Relaxed structures: Fm-3m NaBr(100) on I41/amd Mg2NF(001)

1 cell of NaBr(100) on 1 of Mg2NF(001), with [01-1] along [100]; the film is strained by −0.2% and −0.2% in the plane and +0.3% along its normal. The learned potential PET-MAD placed the film on the substrate, for up to three pairs of terminations. DFT then relaxed up to 6 Å on each side of the interface, with the rest of the substrate held and the rest of the film rigid, and the same atoms of each slab alone.

The interface (7 Br, 8 F, 16 Mg, 8 N and 7 Na atoms), relaxed in r2SCAN+rVV10:
46
Lattice="4.1561 0 0 0 4.1561 0 0 0 51.2" pbc="T T F"
Mg 2.074 2.078 6.516
F 4.154 2.078 6.578
N 2.074 0 6.847
Mg 4.153 4.154 7.104
Mg 2.076 4.155 8.943
N 4.155 0 9.319
F 2.077 2.076 9.376
Mg 4.154 2.077 9.708
Mg 0 0 11.451
F 2.078 0 11.819
N 0 2.078 11.819
Mg 2.078 2.078 12.188
Mg 0 2.078 13.947
F 0 0 14.316
N 2.078 2.078 14.316
Mg 2.078 0 14.685
Mg 2.078 2.078 16.444
N 2.078 0 16.813
F 0 2.078 16.813
Mg 0 0 17.181
Mg 2.078 0 18.941
N 0 0 19.309
F 2.078 2.078 19.309
Mg 0 2.078 19.678
Mg 4.156 0 21.482
N 4.155 2.078 21.78
F 2.078 0 21.96
Mg 2.077 2.078 22.152
F 4.155 0 23.913
Mg 4.155 2.078 23.947
N 2.077 2.079 24.328
Mg 2.078 0 24.435
Na 2.068 2.079 26.927
Br 4.145 0.001 27.02
Br 2.062 2.081 29.917
Na 4.139 0.003 29.959
Br 4.138 0.004 32.887
Na 2.06 2.082 32.887
Na 4.138 0.004 35.841
Br 2.06 2.082 35.841
Br 4.138 0.004 38.796
Na 2.06 2.082 38.796
Br 2.06 2.079 41.732
Na 4.146 0.006 41.769
Na 2.063 2.079 44.634
Br 4.139 4.155 44.765

The strained slab of Fm-3m NaBr(100) alone (7 Br and 7 Na atoms), relaxed in r2SCAN+rVV10:
14
Lattice="4.1561 0 0 0 4.1561 0 0 0 32" pbc="T T F"
Br 0 4.155 7.078
Na 2.08 2.074 7.207
Na 4.137 0.001 10.057
Br 2.061 2.08 10.104
Br 4.121 0.012 13.044
Na 2.043 2.09 13.044
Na 4.121 0.012 15.998
Br 2.043 2.09 15.998
Br 4.121 0.012 18.952
Na 2.043 2.09 18.952
Na 4.129 0.014 21.926
Br 2.043 2.087 21.889
Na 2.046 2.087 24.791
Br 4.122 0.006 24.922
